Relaxed structures from a DFT study of the bcc Mo(110) / C40 NbSi2(0001) junction

They can include metastable forms and reference structures, such as a clean host or a free molecule. Learned potentials proposed many of the starting structures, and made any amorphous part.

The stack (55 Mo, 20 Nb and 40 Si atoms), relaxed in r2SCAN under constraints:
115
Lattice="8.245 0 0 0.3032 9.5108 0 0 0 33" pbc="T T F"
Mo 1.513 0.432 6.5
Mo 4.539 1.297 6.5
Mo 7.564 2.162 6.5
Mo 2.345 3.026 6.5
Mo 5.371 3.891 6.5
Mo 0.152 4.755 6.5
Mo 3.177 5.62 6.5
Mo 6.203 6.485 6.5
Mo 0.984 7.349 6.5
Mo 4.01 8.214 6.5
Mo 7.035 9.079 6.5
Mo 0 0 8.71
Mo 3.026 0.865 8.71
Mo 6.052 1.729 8.71
Mo 0.832 2.594 8.71
Mo 3.858 3.458 8.71
Mo 6.884 4.323 8.71
Mo 1.664 5.188 8.71
Mo 4.69 6.052 8.71
Mo 7.716 6.917 8.71
Mo 2.497 7.782 8.71
Mo 5.522 8.646 8.71
Mo 1.51 0.421 10.923
Mo 4.539 1.293 10.918
Mo 7.561 2.165 10.924
Mo 2.346 3.021 10.912
Mo 5.372 3.898 10.926
Mo 0.157 4.761 10.919
Mo 3.182 5.625 10.929
Mo 6.204 6.49 10.932
Mo 0.985 7.347 10.931
Mo 4.012 8.201 10.932
Mo 7.03 9.084 10.925
Mo 0.005 0.007 13.137
Mo 3.011 0.842 13.111
Mo 6.043 1.733 13.124
Mo 0.811 2.596 13.105
Mo 3.846 3.464 13.111
Mo 6.876 4.325 13.124
Mo 1.672 5.173 13.114
Mo 7.729 6.936 13.116
Mo 5.529 8.649 13.144
Mo 4.706 6.051 13.178
Mo 2.504 7.771 13.186
Mo 4.398 1.248 15.228
Mo 2.343 3.025 15.244
Mo 8.385 4.755 15.249
Mo 1.444 0.462 15.346
Mo 6.334 6.544 15.322
Mo 1.024 7.296 15.327
Mo 7.082 9.139 15.324
Mo 7.493 2.234 15.405
Mo 5.364 3.864 15.386
Mo 3.235 5.556 15.402
Mo 4.048 8.188 15.421
Si 2.688 1.242 17.419
Si 3.887 3.58 17.419
Si 6.718 3.669 17.528
Si 8.105 6.038 17.495
Si 8.118 1.177 17.598
Si 6.752 8.234 17.603
Nb 5.387 1.2 17.675
Nb 1.182 3.629 17.671
Nb 5.255 6.007 17.705
Si 2.502 6.051 17.734
Nb 1.399 8.411 17.731
Si 4.151 8.434 17.87
Nb 7.279 0.038 19.836
Si 0.415 2.405 19.826
Nb 3.23 2.435 19.772
Si 6.057 2.459 19.815
Nb 7.421 4.804 19.799
Si 1.876 0.067 19.878
Si 4.493 0.092 19.904
Si 1.989 4.799 19.863
Si 4.593 4.778 19.854
Si 0.529 7.173 19.855
Nb 3.366 7.176 19.925
Si 6.184 7.164 19.871
Si 3.835 1.216 22.069
Nb 1.125 1.251 22.065
Si 6.663 1.284 22.057
Si 2.615 3.646 22.055
Nb 5.329 3.604 22.061
Si 8.037 3.576 22.052
Si 3.993 5.923 22.088
Nb 1.278 5.987 22.067
Si 6.811 6.024 22.064
Si 8.19 8.327 22.064
Si 2.76 8.435 22.089
Nb 5.477 8.369 22.072
Si 2.527 1.179 24.266
Nb 5.25 1.237 24.268
Si 7.973 1.294 24.266
Nb 1.203 3.615 24.268
Si 6.725 3.557 24.266
Si 3.926 3.672 24.266
Si 2.679 5.935 24.266
Nb 5.401 5.992 24.268
Si 8.124 6.05 24.266
Si 6.877 8.312 24.266
Nb 1.355 8.37 24.268
Si 4.077 8.428 24.266
Si 4.46 0.037 26.458
Nb 7.273 0.048 26.455
Si 1.841 0.059 26.458
Si 0.413 2.415 26.458
Nb 3.226 2.426 26.455
Si 6.04 2.437 26.458
Si 1.993 4.815 26.458
Si 4.611 4.792 26.458
Nb 7.425 4.803 26.455
Si 0.565 7.17 26.458
Nb 3.378 7.181 26.455
Si 6.191 7.192 26.458

The stack (55 Mo, 20 Nb and 40 Si atoms), relaxed in r2SCAN under constraints:
115
Lattice="8.245 0 0 0.3032 9.5108 0 0 0 33" pbc="T T F"
Mo 1.513 0.432 6.5
Mo 4.539 1.297 6.5
Mo 7.564 2.162 6.5
Mo 2.345 3.026 6.5
Mo 5.371 3.891 6.5
Mo 0.152 4.755 6.5
Mo 3.177 5.62 6.5
Mo 6.203 6.485 6.5
Mo 0.984 7.349 6.5
Mo 4.01 8.214 6.5
Mo 7.035 9.079 6.5
Mo 0 0 8.71
Mo 3.026 0.865 8.71
Mo 6.052 1.729 8.71
Mo 0.832 2.594 8.71
Mo 3.858 3.458 8.71
Mo 6.884 4.323 8.71
Mo 1.664 5.188 8.71
Mo 4.69 6.052 8.71
Mo 7.716 6.917 8.71
Mo 2.497 7.782 8.71
Mo 5.522 8.646 8.71
Mo 1.517 0.438 10.938
Mo 4.538 1.298 10.921
Mo 7.567 2.163 10.921
Mo 2.342 3.022 10.941
Mo 5.377 3.878 10.928
Mo 0.154 4.763 10.917
Mo 3.173 5.608 10.927
Mo 6.204 6.485 10.91
Mo 0.989 7.361 10.925
Mo 4.007 8.209 10.918
Mo 7.031 9.09 10.928
Mo 8.216 0.03 13.146
Mo 3.027 0.83 13.136
Mo 0.831 2.633 13.131
Mo 6.922 4.311 13.104
Mo 4.67 6.037 13.083
Mo 7.735 6.933 13.087
Mo 5.483 8.664 13.103
Mo 6.051 1.728 13.16
Mo 3.887 3.426 13.151
Mo 1.68 5.203 13.175
Mo 2.481 7.771 13.173
Mo 6.193 6.484 15.041
Mo 1.442 0.47 15.309
Mo 2.408 2.989 15.333
Mo 4.51 1.273 15.373
Mo 7.603 2.2 15.35
Mo 5.515 3.898 15.355
Mo 0.263 4.878 15.372
Mo 3.307 5.483 15.412
Mo 0.85 7.5 15.433
Mo 3.911 8.099 15.359
Mo 6.898 9.073 15.369
Si 0.707 1.744 17.535
Si 7.48 4.046 17.522
Si 5.068 8.948 17.493
Si 3.285 1.8 17.574
Nb 6.303 6.507 17.617
Si 7.833 8.845 17.641
Nb 6.112 1.755 17.666
Si 4.739 4.207 17.679
Si 0.836 6.458 17.7
Si 3.486 6.568 17.676
Nb 2.041 4.173 17.8
Nb 2.269 8.864 17.786
Si 5.338 0.572 19.842
Nb 8.16 0.555 19.841
Si 6.912 2.942 19.842
Si 5.49 5.337 19.846
Si 7.071 7.701 19.834
Si 2.757 0.599 19.869
Si 1.245 2.923 19.874
Nb 4.091 2.966 19.853
Si 2.884 5.342 19.912
Nb 8.287 5.305 19.866
Si 1.432 7.692 19.906
Nb 4.272 7.727 19.851
Si 4.724 1.715 22.076
Nb 2.006 1.759 22.08
Si 7.531 1.803 22.074
Si 0.67 4.089 22.08
Nb 6.2 4.135 22.07
Si 3.494 4.182 22.084
Nb 2.156 6.518 22.09
Si 4.87 6.474 22.076
Si 7.689 6.563 22.076
Si 0.819 8.853 22.079
Si 3.645 8.94 22.076
Nb 6.36 8.897 22.07
Si 3.405 1.703 24.277
Si 0.606 1.818 24.277
Nb 6.128 1.76 24.279
Nb 2.081 4.138 24.279
Si 7.603 4.08 24.277
Si 4.804 4.195 24.277
Si 3.557 6.458 24.277
Nb 6.279 6.516 24.279
Si 0.757 6.573 24.277
Si 7.755 8.836 24.277
Nb 2.233 8.893 24.279
Si 4.955 8.951 24.277
Si 2.72 0.582 26.469
Si 5.338 0.56 26.469
Nb 8.151 0.571 26.466
Si 1.291 2.938 26.469
Nb 4.104 2.949 26.466
Si 6.918 2.96 26.469
Si 2.871 5.338 26.469
Si 5.489 5.316 26.469
Nb 8.303 5.327 26.466
Si 1.443 7.693 26.469
Nb 4.256 7.704 26.466
Si 7.069 7.716 26.469

The stack (54 Mo, 20 Nb and 40 Si atoms), relaxed in r2SCAN under constraints:
114
Lattice="8.245 0 0 0.3032 9.5108 0 0 0 33" pbc="T T F"
Mo 1.513 0.432 6.5
Mo 4.539 1.297 6.5
Mo 7.564 2.162 6.5
Mo 2.345 3.026 6.5
Mo 5.371 3.891 6.5
Mo 0.152 4.755 6.5
Mo 3.177 5.62 6.5
Mo 6.203 6.485 6.5
Mo 0.984 7.349 6.5
Mo 4.01 8.214 6.5
Mo 7.035 9.079 6.5
Mo 0 0 8.71
Mo 3.026 0.865 8.71
Mo 6.052 1.729 8.71
Mo 0.832 2.594 8.71
Mo 3.858 3.458 8.71
Mo 6.884 4.323 8.71
Mo 1.664 5.188 8.71
Mo 4.69 6.052 8.71
Mo 7.716 6.917 8.71
Mo 2.497 7.782 8.71
Mo 5.522 8.646 8.71
Mo 1.526 0.428 10.918
Mo 4.548 1.308 10.912
Mo 7.578 2.158 10.944
Mo 2.345 3.027 10.928
Mo 5.357 3.895 10.944
Mo 8.388 4.745 10.912
Mo 3.164 5.625 10.918
Mo 6.199 6.484 10.927
Mo 0.984 7.339 10.92
Mo 4.01 8.225 10.92
Mo 7.04 9.08 10.927
Mo 3.071 0.903 13.125
Mo 1.619 5.15 13.125
Mo 4.643 6.069 13.117
Mo 7.71 6.888 13.095
Mo 2.497 7.782 13.128
Mo 5.529 8.676 13.095
Mo 0.35 9.496 13.117
Mo 6.079 1.752 13.157
Mo 0.866 2.582 13.151
Mo 3.824 3.472 13.15
Mo 6.856 4.302 13.157
Mo 1.711 0.425 15.308
Mo 4.678 1.414 15.308
Mo 8.256 4.64 15.308
Mo 2.979 5.628 15.307
Mo 6.116 6.529 15.252
Mo 0.943 7.317 15.308
Mo 4.05 8.247 15.309
Mo 7.123 9.035 15.251
Mo 7.756 2.02 15.364
Mo 5.179 4.033 15.364
Si 3.512 0.591 17.397
Nb 2.343 3.026 17.356
Si 1.175 5.462 17.398
Si 0.77 0.714 17.536
Si 3.917 5.336 17.537
Si 5.332 7.749 17.486
Si 7.902 7.813 17.485
Si 5.1 2.958 17.588
Si 7.83 3.094 17.589
Nb 2.495 7.781 17.567
Nb 6.336 0.683 17.694
Nb 6.595 5.368 17.694
Nb 4.352 1.811 19.742
Si 1.569 1.86 19.663
Nb 0.334 4.241 19.742
Si 3.117 4.191 19.664
Si 1.712 6.595 19.73
Nb 4.524 6.565 19.74
Nb 0.466 8.997 19.74
Si 3.278 8.968 19.731
Si 7.201 1.858 19.799
Si 5.731 4.193 19.8
Si 7.378 6.624 19.768
Si 5.857 8.938 19.768
Nb 2.263 0.653 21.944
Si 0.938 2.977 21.949
Si 3.749 3.074 21.949
Nb 2.424 5.398 21.944
Si 4.976 0.601 21.965
Si 7.807 0.694 21.967
Nb 6.466 3.025 21.973
Si 5.125 5.357 21.967
Si 7.956 5.45 21.965
Si 1.092 7.734 21.959
Si 3.898 7.828 21.959
Nb 6.618 7.781 21.966
Si 3.667 0.59 24.158
Nb 6.39 0.648 24.16
Si 0.868 0.705 24.158
Nb 2.343 3.026 24.16
Si 7.866 2.968 24.158
Si 5.066 3.083 24.158
Si 3.819 5.346 24.158
Nb 6.542 5.403 24.16
Si 1.019 5.461 24.158
Si 8.017 7.724 24.158
Nb 2.495 7.781 24.16
Si 5.218 7.839 24.158
Nb 4.367 1.837 26.347
Nb 0.32 4.215 26.347
Nb 4.518 6.592 26.347
Nb 0.472 8.97 26.347
Si 1.553 1.826 26.35
Si 7.18 1.848 26.35
Si 3.133 4.226 26.35
Si 5.752 4.203 26.35
Si 1.705 6.581 26.35
Si 7.332 6.603 26.35
Si 3.285 8.981 26.35
Si 5.903 8.959 26.35

One of the parted halves (55 Mo atoms), relaxed in r2SCAN with the first 22 atoms held:
55
Lattice="8.245 0 0 0.3032 9.5108 0 0 0 33" pbc="T T F"
Mo 1.513 0.432 6.5
Mo 4.539 1.297 6.5
Mo 7.564 2.162 6.5
Mo 2.345 3.026 6.5
Mo 5.371 3.891 6.5
Mo 0.152 4.755 6.5
Mo 3.177 5.62 6.5
Mo 6.203 6.485 6.5
Mo 0.984 7.349 6.5
Mo 4.01 8.214 6.5
Mo 7.035 9.079 6.5
Mo 0 0 8.71
Mo 3.026 0.865 8.71
Mo 6.052 1.729 8.71
Mo 0.832 2.594 8.71
Mo 3.858 3.458 8.71
Mo 6.884 4.323 8.71
Mo 1.664 5.188 8.71
Mo 4.69 6.052 8.71
Mo 7.716 6.917 8.71
Mo 2.497 7.782 8.71
Mo 5.522 8.646 8.71
Mo 1.513 0.432 10.922
Mo 4.539 1.297 10.922
Mo 7.564 2.162 10.922
Mo 2.345 3.026 10.922
Mo 5.371 3.891 10.922
Mo 0.151 4.755 10.922
Mo 3.177 5.62 10.922
Mo 6.203 6.485 10.922
Mo 0.984 7.349 10.922
Mo 4.009 8.214 10.922
Mo 7.035 9.079 10.922
Mo 0 0 13.15
Mo 3.026 0.865 13.15
Mo 4.69 6.052 13.15
Mo 7.716 6.917 13.15
Mo 2.497 7.782 13.15
Mo 6.052 1.729 13.151
Mo 0.832 2.594 13.15
Mo 3.858 3.458 13.15
Mo 6.884 4.324 13.15
Mo 1.664 5.188 13.15
Mo 5.522 8.646 13.15
Mo 1.513 0.432 15.24
Mo 4.538 1.297 15.24
Mo 7.564 2.161 15.24
Mo 2.345 3.026 15.24
Mo 5.371 3.891 15.24
Mo 0.151 4.756 15.24
Mo 3.178 5.619 15.24
Mo 6.202 6.485 15.241
Mo 0.984 7.349 15.24
Mo 4.009 8.214 15.24
Mo 7.035 9.078 15.241

One of the parted halves (20 Nb and 40 Si atoms), relaxed in r2SCAN with the first 24 atoms held:
60
Lattice="8.245 0 0 0.3032 9.5108 0 0 0 33" pbc="T T F"
Si 2.527 1.179 24.266
Nb 5.25 1.237 24.268
Si 7.973 1.294 24.266
Nb 1.203 3.615 24.268
Si 6.725 3.557 24.266
Si 3.926 3.672 24.266
Si 2.679 5.935 24.266
Nb 5.401 5.992 24.268
Si 8.124 6.05 24.266
Si 6.877 8.312 24.266
Nb 1.355 8.37 24.268
Si 4.077 8.428 24.266
Si 4.46 0.037 26.458
Nb 7.273 0.048 26.455
Si 1.841 0.059 26.458
Si 0.413 2.415 26.458
Nb 3.226 2.426 26.455
Si 6.04 2.437 26.458
Si 1.993 4.815 26.458
Si 4.611 4.792 26.458
Nb 7.425 4.803 26.455
Si 0.565 7.17 26.458
Nb 3.378 7.181 26.455
Si 6.191 7.192 26.458
Si 2.484 1.218 17.628
Si 8.017 1.261 17.635
Si 3.985 3.627 17.637
Si 6.68 3.603 17.629
Si 2.61 5.974 17.637
Si 8.164 6.005 17.628
Si 6.831 8.346 17.63
Si 4.126 8.395 17.63
Nb 5.253 1.237 17.729
Nb 1.202 3.616 17.728
Nb 5.394 5.992 17.73
Nb 1.351 8.371 17.728
Si 1.846 0.048 19.834
Si 4.457 0.049 19.836
Si 0.411 2.427 19.837
Si 6.046 2.425 19.836
Si 1.996 4.801 19.838
Si 4.607 4.804 19.838
Si 0.56 7.18 19.835
Si 6.194 7.18 19.836
Nb 7.275 0.048 19.872
Nb 3.227 2.425 19.874
Nb 7.424 4.803 19.874
Nb 3.378 7.18 19.871
Nb 1.127 1.236 22.061
Si 3.843 1.184 22.07
Si 6.656 1.288 22.07
Nb 5.325 3.614 22.061
Si 8.041 3.562 22.071
Si 2.61 3.665 22.071
Si 3.994 5.94 22.07
Nb 1.278 5.991 22.061
Si 6.807 6.044 22.071
Si 8.193 8.317 22.069
Si 2.761 8.421 22.069
Nb 5.476 8.369 22.061
